Relaxed crystal structures

MgV2O6 (C2/m), relaxed in HSEsol:
{"group": "C2/m", "cell": {"a": 9.739, "b": 3.481, "c": 6.874, "beta": 99.72}, "sites": [["Mg", "2a", 0, 0, 0], ["V", "4i", 0.2498, 0, 0.6878], ["O", "4i", 0.1062, 0, 0.7731], ["O", "4i", 0.2328, 0, 0.393], ["O", "4i", 0.3814, 0, 0.8747]]}

Tl3V5O14 (P31m), relaxed in r2SCAN:
{"group": "P31m", "cell": {"a": 8.685, "c": 5.183}, "sites": [["Tl", "3c", 0.3889, 0, 0], ["V", "2b", "1/3", "2/3", 0.4713], ["V", "3c", 0.7719, 0, 0.4792], ["O", "2b", "1/3", "2/3", 0.7857], ["O", "3c", 0.1676, 0, 0.409], ["O", "3c", 0.7539, 0, 0.7856], ["O", "6d", 0.1688, 0.7072, 0.3558]]}
